Relaxed structures from a DFT study of Au on Si's site at the 90° Shockley partial in Si (Fd-3m)

They can include metastable forms and reference structures, such as a clean host or a free molecule. Learned potentials proposed many of the starting structures, and made any amorphous part.

The defect in the dipole's cell (AuSi575, net moment 1 μB), relaxed in r2SCAN:
576
Lattice="18.8602 -18.9094 0.0129 21.0645 18.9094 -0.0214 0 0 15.3992" pbc="T T T"
Si 19.649 -16.151 0.02
Si 21.835 -15.346 0.019
Si 15.065 -13.016 0.009
Si 21.739 -12.989 0.013
Si 17.286 -12.21 0.012
Si 23.924 -12.156 0.013
Si 17.258 -9.846 0.01
Si 23.901 -9.813 0.009
Si 19.484 -9.055 0.01
Si 19.517 -6.695 0.011
Si 26.132 -6.687 0.002
Si 8.26 -5.889 0.006
Si 15.064 -5.909 0.003
Si 21.746 -5.902 0.009
Si 28.345 -5.915 0.025
Si 34.836 -3.655 0.005
Si 28.395 -3.567 0.033
Si 15.165 -3.54 0.003
Si 21.851 -3.543 0.01
Si 3.686 -2.756 0.02
Si 17.438 -2.762 0.005
Si 24.085 -2.749 0.004
Si 17.734 -0.411 0.013
Si 1.093 0.395 0.033
Si 19.972 0.395 -0.004
Si 20.244 2.745 0.007
Si 34.063 2.666 0.014
Si 7.341 2.793 0.002
Si 13.739 2.896 0.017
Si 29.213 3.403 0.006
Si 22.489 3.545 0.007
Si 36.255 3.533 0.01
Si 15.947 3.606 0.007
Si 29.328 5.797 -0.006
Si 16.009 5.942 0.01
Si 22.604 5.903 0.003
Si 18.221 6.708 0.003
Si 24.846 6.683 0.004
Si 24.885 9.049 0.001
Si 11.642 9.071 -0.008
Si 18.247 9.053 0.007
Si 13.848 9.833 0.027
Si 20.454 9.846 -0.001
Si 27.12 9.833 0.011
Si 20.426 12.201 -0.001
Si 27.101 12.207 -0.001
Si 16.033 12.925 -0.003
Si 22.634 12.994 -0.005
Si 22.544 15.352 -0.005
Si 18.13 16.119 -0.002
Si 3.357 -0.397 0.082
Si 7.634 0.429 0.071
Si 13.83 12.168 0.061
Si 30.612 -2.839 0.161
Si 13.347 0.612 0.263
Si 31.198 -0.608 0.71
Si 11.134 0.617 1.255
Si 33.392 -0.626 1.698
Si 11.72 -3.433 1.803
Si 10.576 2.869 1.759
Si 16.344 -16.154 1.95
Si 18.539 -15.346 1.948
Si 18.421 -12.991 1.936
Si 25.024 -12.955 1.923
Si 13.889 -12.271 1.93
Si 20.629 -12.197 1.936
Si 13.888 -9.877 1.924
Si 20.597 -9.841 1.932
Si 27.187 -9.812 1.908
Si 9.428 -9.062 1.93
Si 16.128 -9.072 1.936
Si 29.404 -9.086 1.928
Si 22.805 -9.039 1.935
Si 29.402 -6.765 1.936
Si 9.435 -6.652 1.923
Si 16.164 -6.694 1.939
Si 22.835 -6.689 1.933
Si 18.411 -5.912 1.937
Si 25.051 -5.904 1.928
Si 11.686 -5.836 1.865
Si 25.143 -3.552 1.929
Si 4.838 -3.533 1.949
Si 18.516 -3.548 1.941
Si 33.769 -2.916 1.944
Si 20.767 -2.754 1.932
Si 14.056 -2.707 1.907
Si 21.037 -0.402 1.917
Si 27.616 -0.423 1.887
Si 23.305 0.39 1.87
Si 37.735 0.398 1.931
Si 23.584 2.741 1.929
Si 4.081 2.762 1.935
Si 16.957 2.755 1.938
Si 32.722 3.363 1.899
Si 19.182 3.544 1.935
Si 25.863 3.498 1.934
Si 6.23 3.612 1.906
Si 12.708 3.733 1.921
Si 32.713 5.777 1.906
Si 19.289 5.899 1.93
Si 25.968 5.87 1.918
Si 12.73 6.041 1.932
Si 28.234 6.618 1.943
Si 14.944 6.743 1.935
Si 21.512 6.697 1.928
Si 8.341 6.774 1.863
Si 28.26 9.021 1.927
Si 14.95 9.071 1.948
Si 21.551 9.056 1.927
Si 17.153 9.842 1.933
Si 23.775 9.848 1.924
Si 17.124 12.182 1.937
Si 23.756 12.212 1.924
Si 19.316 12.982 1.927
Si 25.979 13.011 1.924
Si 19.227 15.331 1.925
Si 21.409 16.141 1.92
Si 21.101 18.499 1.934
Si 31.595 -6.002 2.024
Si 27.36 -2.778 1.961
Si 7.062 -2.707 1.955
Si 14.527 -0.377 2.009
Si 4.487 0.416 2.001
Si 16.744 0.399 1.962
Si 30.351 2.648 1.973
Si 31.584 -3.674 2.1
Si 6.799 -0.339 2.107
Si 29.815 0.343 2.324
Si 11.233 -0.344 3.461
Si 34.276 0.333 3.702
Si 9.469 3.688 3.695
Si 26.089 -9.062 3.841
Si 12.773 -9.042 3.841
Si 12.791 -6.641 3.821
Si 10.662 -2.654 3.751
Si 24.295 -0.402 3.826
Si 36.584 -0.422 3.797
Si 26.514 0.372 3.779
Si 33.977 2.697 3.812
Si 13.678 2.783 3.828
Si 36.207 3.524 3.83
Si 22.617 5.904 3.847
Si 9.448 6.013 3.765
Si 31.603 6.62 3.841
Si 24.863 6.687 3.841
Si 24.905 9.062 3.842
Si 27.146 9.857 3.845
Si 27.147 12.25 3.841
Si 22.622 12.986 3.846
Si 22.527 15.342 3.844
Si 18.118 16.14 3.845
Si 19.657 -16.146 3.873
Si 21.84 -15.34 3.872
Si 15.061 -13.019 3.853
Si 21.735 -12.99 3.862
Si 17.285 -12.218 3.859
Si 23.926 -12.19 3.858
Si 10.544 -9.884 3.854
Si 17.26 -9.853 3.857
Si 23.89 -9.847 3.856
Si 19.486 -9.062 3.857
Si 19.521 -6.702 3.857
Si 26.095 -6.735 3.853
Si 28.31 -6.03 3.859
Si 15.053 -5.876 3.862
Si 21.745 -5.904 3.857
Si 8.325 -5.812 3.857
Si 28.335 -3.722 3.869
Si 34.83 -3.622 3.895
Si 15.127 -3.498 3.869
Si 21.85 -3.549 3.853
Si 8.315 -3.395 3.851
Si 3.661 -2.763 3.864
Si 24.077 -2.756 3.851
Si 17.42 -2.746 3.867
Si 3.346 -0.403 3.873
Si 17.718 -0.396 3.924
Si 1.117 0.406 3.853
Si 13.429 0.424 3.901
Si 19.988 0.394 3.876
Si 20.254 2.746 3.859
Si 26.974 2.702 3.87
Si 7.297 2.895 3.857
Si 22.499 3.541 3.853
Si 15.893 3.555 3.857
Si 29.347 5.815 3.896
Si 15.984 5.908 3.86
Si 18.2 6.686 3.853
Si 11.639 6.78 3.853
Si 18.235 9.034 3.853
Si 11.636 9.1 3.861
Si 13.853 9.824 3.88
Si 20.442 9.837 3.852
Si 13.841 12.148 3.916
Si 20.417 12.191 3.851
Si 16.025 12.948 3.87
Si 30.469 -2.858 4.035
Si 29.317 3.417 3.954
Si 7.708 0.605 4.123
Si 29.909 -0.607 4.54
Si 9.91 0.608 5.124
Si 27.695 -0.603 5.532
Si 10.444 2.854 5.628
Si 11.711 -3.44 5.737
Si 33.42 -0.432 5.728
Si 37.71 0.393 5.713
Si 8.355 6.755 5.716
Si 21.114 18.509 5.747
Si 16.297 -16.159 5.784
Si 18.507 -15.358 5.791
Si 18.412 -13 5.788
Si 25.023 -12.94 5.797
Si 13.937 -12.214 5.778
Si 20.621 -12.207 5.788
Si 20.587 -9.852 5.786
Si 13.913 -9.838 5.766
Si 27.194 -9.821 5.762
Si 9.428 -9.055 5.781
Si 16.148 -9.053 5.78
Si 22.795 -9.057 5.781
Si 29.398 -9.056 5.798
Si 9.434 -6.653 5.781
Si 16.18 -6.685 5.777
Si 22.818 -6.71 5.784
Si 29.397 -6.733 5.808
Si 18.425 -5.907 5.781
Si 25.029 -5.937 5.779
Si 11.681 -5.839 5.76
Si 25.093 -3.601 5.782
Si 4.824 -3.548 5.776
Si 18.533 -3.549 5.78
Si 27.303 -2.886 5.775
Si 20.784 -2.752 5.781
Si 33.71 -2.795 5.791
Si 7.035 -2.711 5.769
Si 14.017 -2.699 5.818
Si 21.064 -0.402 5.792
Si 4.329 0.41 5.823
Si 16.584 0.405 5.847
Si 23.304 0.404 5.775
Si 16.94 2.748 5.785
Si 4.088 2.774 5.783
Si 23.591 2.754 5.779
Si 19.171 3.537 5.777
Si 25.866 3.529 5.777
Si 32.855 3.502 5.777
Si 6.242 3.634 5.801
Si 12.655 3.588 5.755
Si 12.698 5.934 5.764
Si 19.285 5.895 5.776
Si 25.964 5.895 5.772
Si 32.779 5.875 5.766
Si 14.909 6.701 5.786
Si 21.511 6.689 5.77
Si 28.222 6.664 5.791
Si 14.932 9.042 5.803
Si 21.551 9.049 5.771
Si 28.254 9.05 5.776
Si 17.143 9.812 5.779
Si 23.774 9.838 5.767
Si 17.125 12.151 5.778
Si 23.752 12.202 5.766
Si 19.309 12.985 5.774
Si 25.972 13 5.761
Si 19.224 15.342 5.771
Si 21.411 16.146 5.769
Si 31.602 -5.99 5.85
Si 31.58 -3.666 5.911
Si 6.535 -0.375 5.883
Si 14.262 -0.337 5.947
Si 30.629 2.683 5.879
Si 31.234 0.379 6.187
Si 9.818 -0.374 7.308
Si 10.412 -2.684 7.595
Si 24.456 -0.404 7.645
Si 26.78 0.343 7.551
Si 34.524 0.369 7.612
Si 9.465 3.68 7.588
Si 9.439 6.004 7.643
Si 19.652 -16.15 7.712
Si 21.837 -15.345 7.716
Si 15.069 -13.003 7.711
Si 21.739 -12.988 7.713
Si 17.29 -12.206 7.715
Si 23.923 -12.156 7.713
Si 10.547 -9.872 7.71
Si 17.261 -9.84 7.711
Si 23.9 -9.814 7.71
Si 12.783 -9.06 7.694
Si 19.487 -9.053 7.711
Si 26.107 -9.029 7.688
Si 12.814 -6.673 7.673
Si 19.521 -6.692 7.712
Si 26.13 -6.689 7.704
Si 8.262 -5.888 7.706
Si 15.07 -5.901 7.704
Si 21.749 -5.899 7.71
Si 28.342 -5.918 7.729
Si 28.39 -3.571 7.739
Si 34.816 -3.639 7.687
Si 8.19 -3.513 7.697
Si 15.168 -3.534 7.704
Si 21.856 -3.54 7.711
Si 3.687 -2.756 7.718
Si 17.442 -2.759 7.705
Si 24.092 -2.747 7.705
Si 17.737 -0.409 7.713
Si 36.733 -0.415 7.667
Si 1.095 0.397 7.73
Si 19.975 0.395 7.696
Si 20.245 2.746 7.702
Si 27.016 2.705 7.668
Si 34.008 2.703 7.714
Si 7.343 2.793 7.702
Si 13.737 2.895 7.717
Si 29.327 3.443 7.744
Si 22.49 3.545 7.696
Si 36.223 3.542 7.704
Si 15.944 3.607 7.707
Si 29.351 5.838 7.706
Si 16.008 5.942 7.71
Si 22.604 5.904 7.696
Si 31.605 6.637 7.691
Si 11.642 6.748 7.685
Si 18.219 6.708 7.702
Si 24.845 6.686 7.693
Si 11.641 9.072 7.695
Si 18.247 9.052 7.705
Si 24.886 9.052 7.694
Si 13.845 9.835 7.73
Si 20.453 9.847 7.696
Si 27.117 9.847 7.693
Si 20.426 12.202 7.695
Si 27.1 12.216 7.69
Si 16.024 12.937 7.691
Si 22.633 12.996 7.693
Si 22.545 15.353 7.692
Si 18.111 16.13 7.692
Si 3.359 -0.397 7.78
Si 7.635 0.429 7.771
Si 13.825 12.17 7.765
Si 30.602 -2.833 7.873
Si 13.347 0.612 7.963
Si 31.139 -0.586 8.385
Si 11.134 0.617 8.956
Si 33.353 -0.617 9.369
Si 11.721 -3.43 9.505
Si 10.575 2.869 9.46
Si 16.347 -16.155 9.627
Si 18.541 -15.346 9.637
Si 18.422 -12.991 9.637
Si 25.025 -12.954 9.623
Si 13.891 -12.266 9.634
Si 20.63 -12.196 9.637
Si 13.89 -9.873 9.627
Si 20.598 -9.84 9.634
Si 27.188 -9.809 9.61
Si 9.428 -9.051 9.638
Si 16.129 -9.069 9.638
Si 29.404 -9.08 9.631
Si 22.806 -9.037 9.636
Si 29.403 -6.758 9.641
Si 16.166 -6.692 9.64
Si 22.838 -6.686 9.635
Si 9.437 -6.645 9.628
Si 18.413 -5.91 9.638
Si 25.054 -5.898 9.63
Si 11.687 -5.831 9.568
Si 4.839 -3.533 9.647
Si 18.518 -3.546 9.641
Si 25.148 -3.546 9.634
Si 33.759 -2.905 9.631
Si 20.77 -2.752 9.632
Si 14.057 -2.705 9.608
Si 21.046 -0.4 9.616
Si 27.621 -0.409 9.601
Si 23.318 0.393 9.568
Si 37.727 0.396 9.612
Si 23.593 2.745 9.608
Si 4.081 2.762 9.632
Si 16.957 2.755 9.636
Si 32.721 3.376 9.636
Si 19.182 3.544 9.63
Si 25.874 3.508 9.596
Si 6.23 3.613 9.605
Si 12.707 3.732 9.623
Si 32.714 5.79 9.616
Si 19.289 5.899 9.627
Si 25.966 5.883 9.605
Si 12.73 6.041 9.632
Si 14.944 6.742 9.635
Si 21.512 6.697 9.623
Si 28.215 6.677 9.614
Si 8.342 6.776 9.564
Si 14.951 9.07 9.647
Si 21.552 9.056 9.623
Si 28.25 9.059 9.612
Si 17.153 9.843 9.629
Si 23.776 9.848 9.62
Si 17.123 12.184 9.626
Si 23.757 12.212 9.62
Si 19.315 12.983 9.621
Si 25.98 13.011 9.621
Si 19.224 15.332 9.612
Si 21.407 16.14 9.615
Si 21.096 18.499 9.625
Si 31.594 -5.991 9.731
Si 27.364 -2.765 9.665
Si 7.063 -2.707 9.655
Si 14.527 -0.376 9.709
Si 4.488 0.416 9.7
Si 16.744 0.399 9.661
Si 31.577 -3.661 9.811
Si 6.799 -0.34 9.806
Si 30.349 2.689 9.768
Si 29.812 0.376 10.051
Si 11.233 -0.344 11.162
Si 34.288 0.299 11.379
Si 9.467 3.688 11.395
Si 12.768 -9.049 11.545
Si 26.098 -9.048 11.542
Si 12.79 -6.645 11.524
Si 10.661 -2.652 11.453
Si 24.306 -0.393 11.529
Si 36.595 -0.435 11.484
Si 1.114 0.404 11.545
Si 26.525 0.397 11.49
Si 34.039 2.66 11.488
Si 13.68 2.783 11.528
Si 22.503 3.542 11.538
Si 36.246 3.515 11.522
Si 22.616 5.905 11.543
Si 9.448 6.013 11.465
Si 31.584 6.606 11.547
Si 24.859 6.691 11.535
Si 18.236 9.035 11.55
Si 24.902 9.065 11.54
Si 20.444 9.835 11.549
Si 27.142 9.866 11.545
Si 20.418 12.19 11.547
Si 27.144 12.255 11.542
Si 22.624 12.984 11.544
Si 22.527 15.34 11.54
Si 18.128 16.131 11.539
Si 19.658 -16.147 11.566
Si 21.841 -15.338 11.569
Si 15.058 -13.031 11.553
Si 21.738 -12.987 11.562
Si 17.282 -12.222 11.561
Si 23.93 -12.184 11.558
Si 10.543 -9.893 11.561
Si 17.258 -9.857 11.558
Si 23.897 -9.838 11.557
Si 19.484 -9.063 11.559
Si 19.521 -6.702 11.558
Si 26.109 -6.715 11.554
Si 28.326 -5.995 11.563
Si 15.051 -5.879 11.563
Si 21.746 -5.901 11.558
Si 8.323 -5.809 11.561
Si 28.361 -3.675 11.577
Si 34.838 -3.628 11.576
Si 15.126 -3.5 11.57
Si 21.852 -3.546 11.554
Si 8.314 -3.393 11.553
Si 3.662 -2.766 11.563
Si 17.419 -2.747 11.567
Si 24.079 -2.748 11.552
Si 3.344 -0.405 11.569
Si 17.719 -0.396 11.622
Si 13.429 0.424 11.601
Si 19.989 0.394 11.572
Si 20.257 2.746 11.552
Si 26.939 2.744 11.556
Si 7.296 2.895 11.557
Si 15.895 3.554 11.557
Si 15.987 5.907 11.559
Si 29.3 5.893 11.561
Si 18.203 6.686 11.551
Si 11.64 6.779 11.553
Si 11.637 9.1 11.561
Si 13.855 9.822 11.579
Si 13.844 12.146 11.612
Si 16.03 12.944 11.562
Si 29.217 3.545 11.666
Si 30.498 -2.792 11.753
Si 7.707 0.605 11.823
Si 29.962 -0.494 12.302
Si 9.909 0.609 12.824
Si 27.72 -0.561 13.25
Si 10.444 2.854 13.327
Si 11.71 -3.442 13.437
Si 33.501 -0.49 13.435
Si 37.716 0.383 13.408
Si 8.356 6.757 13.415
Si 21.119 18.506 13.443
Si 16.316 -16.168 13.484
Si 18.52 -15.361 13.49
Si 18.413 -13.002 13.487
Si 25.024 -12.939 13.496
Si 13.895 -12.281 13.477
Si 20.622 -12.207 13.488
Si 13.888 -9.883 13.465
Si 20.589 -9.851 13.485
Si 27.196 -9.818 13.461
Si 9.423 -9.06 13.483
Si 16.13 -9.079 13.479
Si 22.798 -9.052 13.48
Si 29.4 -9.053 13.495
Si 9.433 -6.656 13.482
Si 16.169 -6.703 13.476
Si 22.823 -6.705 13.482
Si 29.403 -6.728 13.506
Si 31.608 -5.988 13.545
Si 18.416 -5.918 13.481
Si 25.035 -5.925 13.478
Si 11.679 -5.841 13.461
Si 4.822 -3.551 13.479
Si 18.526 -3.556 13.479
Si 25.103 -3.587 13.481
Si 27.311 -2.852 13.477
Si 20.777 -2.756 13.48
Si 33.748 -2.838 13.497
Si 7.032 -2.711 13.469
Si 14.016 -2.7 13.518
Si 21.058 -0.405 13.49
Si 4.325 0.409 13.522
Si 16.584 0.405 13.546
Si 23.295 0.403 13.473
Au 30.558 2.623 13.49
Si 16.945 2.748 13.484
Si 4.084 2.774 13.482
Si 23.569 2.755 13.477
Si 32.909 3.317 13.452
Si 19.178 3.537 13.475
Si 25.83 3.539 13.474
Si 6.239 3.634 13.501
Si 12.656 3.587 13.454
Si 32.719 5.747 13.459
Si 12.699 5.933 13.463
Si 19.287 5.896 13.476
Si 25.949 5.903 13.473
Si 14.911 6.699 13.485
Si 21.514 6.688 13.47
Si 28.203 6.679 13.495
Si 14.935 9.039 13.501
Si 21.551 9.048 13.472
Si 28.244 9.058 13.482
Si 17.145 9.811 13.477
Si 23.776 9.836 13.469
Si 17.128 12.151 13.475
Si 23.751 12.2 13.467
Si 19.313 12.979 13.472
Si 25.972 12.995 13.467
Si 19.23 15.334 13.468
Si 21.415 16.143 13.467
Si 31.598 -3.661 13.605
Si 6.532 -0.375 13.582
Si 14.262 -0.337 13.647
Si 31.41 0.397 13.966
Si 9.817 -0.374 15.008
Si 10.41 -2.685 15.294
Si 24.439 -0.408 15.346
Si 26.752 0.345 15.256
Si 34.573 0.338 15.332
Si 9.464 3.68 15.287
Si 9.44 6.004 15.341
Si 10.539 -9.904 15.401
Si 12.773 -9.079 15.39
Si 26.108 -9.028 15.386
Si 12.809 -6.686 15.369
Si 8.188 -3.514 15.396
Si 36.773 -0.429 15.378
Si 26.938 2.705 15.381
Si 31.585 6.589 15.38
Si 11.643 6.747 15.383
